Relaxed structures: R-3m Bi(0001) on Pmn21 Cu2HgSiS4(110)

7 cells of Bi(0001) on 2 of Cu2HgSiS4(110), with [5-4-10] along [1-11]; the film is strained by +4.4% and −4.2% in the plane and +0.5% along its normal. The learned potential PET-MAD placed the film on the substrate, for up to three pairs of terminations. DFT then relaxed up to 6 Å on each side of the interface, with the rest of the substrate held and the rest of the film rigid, and the same atoms of each slab alone.

The interface (Bi42Cu40Hg20S80Si20), relaxed in r2SCAN+rVV10:
202
Lattice="6.249 9.9333 0 -6.249 9.9333 0 0 0 50.4" pbc="T T F"
S -3.596 6.354 7.351
S 2.653 6.354 7.351
S -0.931 8.932 7.848
S 5.318 8.932 7.848
Hg 0.293 6.778 7.867
Hg 0.293 16.711 7.867
Cu -3.013 8.271 8.344
Cu 3.236 8.271 8.344
S -3.893 13.018 8.464
S 2.356 13.018 8.464
Si 3.094 4.982 8.946
Si 3.094 14.915 8.946
S -0.999 4.908 9.043
S -0.999 14.841 9.043
Cu 0.268 3.074 9.144
Cu 0.268 13.007 9.144
S -4.2 9.687 9.551
S 2.049 9.687 9.551
Si -0.076 9.505 9.717
Si -0.076 19.438 9.717
S -0.94 11.416 10.089
S 5.309 11.416 10.089
Cu -3.228 11.68 10.16
Cu 3.021 11.68 10.16
S 2.293 5.674 10.841
S 2.293 15.607 10.841
Cu 0.012 5.895 10.859
Cu 0.012 15.828 10.859
Hg -3.098 8.056 11.298
S -0.547 8.095 11.28
Hg 3.151 8.056 11.298
S -0.547 18.029 11.28
Hg 0.061 2.349 12.311
S -3.674 12.236 12.32
S 2.575 12.236 12.32
Hg 0.061 12.282 12.311
Cu -3.117 14.419 12.615
Cu 3.132 14.419 12.615
S -0.848 4.717 12.683
S -0.848 14.65 12.683
Cu 0.008 8.818 13.364
Cu 0.008 18.752 13.364
S -3.972 8.924 13.58
S 2.277 8.924 13.58
Si -3.149 10.875 13.889
Si 3.1 10.875 13.889
S -1.019 10.747 14.04
S 5.23 10.747 14.04
S 2.106 5.47 14.406
S 2.106 15.403 14.406
Si -0.024 5.343 14.557
Si -0.024 15.276 14.557
S -0.848 7.294 14.866
S -0.848 17.227 14.866
Cu -3.117 7.399 15.082
Cu 3.132 7.399 15.082
Cu 0.008 1.798 15.831
S -3.972 11.501 15.763
S 2.277 11.501 15.763
Cu 0.008 11.732 15.831
S -0.547 3.997 16.145
S -0.547 13.931 16.145
Hg -3.083 13.886 16.198
Hg 3.166 13.886 16.198
Hg 0.042 8.116 17.147
Hg 0.042 18.049 17.147
S -3.672 8.071 17.2
S 2.577 8.071 17.2
Cu -3.117 10.27 17.514
Cu 3.132 10.27 17.514
S -0.848 10.501 17.582
S 5.401 10.501 17.582
Cu 0.008 4.669 18.263
Cu 0.008 14.603 18.263
S 2.277 4.775 18.479
S 2.277 14.708 18.479
Si -3.149 6.726 18.788
Si 3.1 6.726 18.788
S -1.019 6.598 18.939
S -1.019 16.532 18.939
S -4.143 11.255 19.305
S 2.106 11.255 19.305
Si -0.024 1.194 19.456
Si -0.024 11.127 19.456
S -0.848 3.145 19.765
S -0.848 13.078 19.765
Cu -3.117 13.183 19.981
Cu 3.132 13.184 19.981
S -3.972 7.352 20.662
S 2.277 7.352 20.662
Cu 0.008 7.583 20.73
Cu 0.008 17.516 20.73
S -0.547 9.782 21.044
S 5.702 9.782 21.044
Hg -3.083 9.737 21.097
Hg 3.166 9.737 21.097
Hg 0.042 3.967 22.046
Hg 0.042 13.9 22.046
S -3.672 13.855 22.098
S 2.577 13.855 22.098
Cu -3.117 6.121 22.413
Cu 3.132 6.121 22.413
S -0.848 6.352 22.481
S -0.848 16.285 22.481
Cu 0.008 0.52 23.162
Cu 0.008 10.454 23.162
S -3.972 10.559 23.378
S 2.277 10.559 23.378
Si -3.149 12.51 23.687
Si 3.1 12.51 23.687
S -1.019 2.449 23.837
S -1.019 12.383 23.837
S -4.143 7.105 24.204
S 2.106 7.105 24.204
Si -0.024 6.978 24.355
Si -0.024 16.911 24.355
S -0.847 8.929 24.664
S 5.402 8.929 24.664
Cu -3.117 9.034 24.88
Cu 3.132 9.034 24.88
Cu 0.008 3.434 25.629
S -3.972 13.136 25.561
S 2.277 13.136 25.561
Cu 0.008 13.367 25.629
Hg -3.066 5.571 25.947
S -0.547 5.628 25.942
S -0.565 15.553 25.933
Hg 3.154 5.596 25.993
S -3.684 9.715 26.984
S 2.562 9.713 26.982
Hg 0.021 9.752 26.97
Hg 0.014 19.675 26.969
S -0.847 2.212 27.342
Cu -3.118 11.915 27.336
Cu 3.135 11.909 27.327
S -0.85 12.145 27.366
Cu -0.051 6.239 28.095
Cu -0.067 16.109 28.099
S 2.217 6.442 28.244
S 2.216 16.331 28.191
Si -3.196 8.335 28.564
Si 3.054 8.393 28.613
S -1.058 8.181 28.744
S -1.063 18.071 28.715
S 2.099 12.799 29.13
S -4.152 12.923 29.103
Si -0.076 2.897 29.227
Cu -2.936 4.724 29.153
Cu -2.869 14.757 29.221
Si -0.05 12.791 29.259
S -0.807 4.812 29.713
S -0.742 14.717 29.781
Cu 0.098 19.434 29.991
Cu 0.157 9.41 30.163
S -4.041 8.892 30.423
S 2.322 9.008 30.481
S -0.556 1.522 30.776
Hg -3.162 11.332 30.761
S -0.611 11.405 30.805
Hg 3.092 11.638 31.28
Bi -0.039 8.164 33.006
Bi -2.657 15.184 33.022
Bi 1.856 16.524 33.06
Bi -0.881 3.869 33.185
Bi 4.449 9.461 33.296
Bi 1.161 12.425 33.306
Bi -3.697 11.011 33.563
Bi 0.997 5.796 34.659
Bi -2.624 8.432 34.731
Bi -0.757 16.917 34.718
Bi 1.776 9.865 34.815
Bi -1.809 12.935 34.848
Bi 2.9 14.337 34.92
Bi -0.164 1.5 34.958
Bi -1.506 6.152 37.307
Bi 2.943 7.566 37.297
Bi -5.085 8.986 37.295
Bi -0.613 10.409 37.302
Bi 3.831 11.85 37.337
Bi -4.136 13.265 37.255
Bi 0.277 14.683 37.311
Bi -0.584 3.752 38.895
Bi 0.309 8.009 38.895
Bi 4.772 9.428 38.895
Bi -3.262 10.847 38.895
Bi 1.202 12.266 38.895
Bi -2.369 15.105 38.895
Bi 2.094 16.524 38.895
Bi 0.458 1.318 41.451
Bi 1.351 5.575 41.451
Bi -2.22 8.413 41.451
Bi 2.243 9.832 41.451
Bi -1.328 12.671 41.451
Bi 3.136 14.09 41.451
Bi -0.435 16.928 41.451
Bi -1.276 6.003 43.049
Bi 3.188 7.422 43.049
Bi -4.846 8.841 43.049
Bi -0.383 10.26 43.049
Bi 4.081 11.679 43.049
Bi -3.954 13.098 43.049
Bi 0.51 14.517 43.049

The strained slab of R-3m Bi(0001) alone (Bi42), relaxed in r2SCAN+rVV10:
42
Lattice="6.249 9.9333 0 -6.249 9.9333 0 0 0 23.04" pbc="T T F"
Bi -0.816 3.893 6.591
Bi 0.077 8.15 6.591
Bi 4.54 9.569 6.591
Bi -3.494 10.988 6.591
Bi 0.969 12.407 6.591
Bi -2.602 15.245 6.591
Bi 1.862 16.664 6.591
Bi 0.121 1.492 8.202
Bi 1.013 5.749 8.202
Bi -2.558 8.587 8.202
Bi 1.906 10.006 8.202
Bi -1.665 12.844 8.202
Bi 2.799 14.263 8.202
Bi -0.772 17.101 8.202
Bi 2.067 3.317 10.714
Bi -1.504 6.155 10.714
Bi 2.96 7.574 10.714
Bi -5.075 8.993 10.714
Bi -0.611 10.412 10.714
Bi 3.852 11.831 10.714
Bi 0.281 14.669 10.714
Bi -0.57 3.75 12.307
Bi -4.141 6.588 12.307
Bi 0.323 8.007 12.307
Bi 4.786 9.426 12.307
Bi -3.248 10.845 12.307
Bi 1.215 12.264 12.307
Bi -2.356 15.102 12.307
Bi 0.472 1.316 14.863
Bi 1.364 5.573 14.863
Bi -2.207 8.411 14.863
Bi 2.257 9.83 14.863
Bi -1.314 12.668 14.863
Bi 3.15 14.087 14.863
Bi -0.421 16.925 14.863
Bi -1.262 6.001 16.462
Bi 3.202 7.42 16.462
Bi -4.833 8.839 16.462
Bi -0.369 10.258 16.462
Bi 4.094 11.677 16.462
Bi -3.94 13.096 16.462
Bi 0.523 14.515 16.462
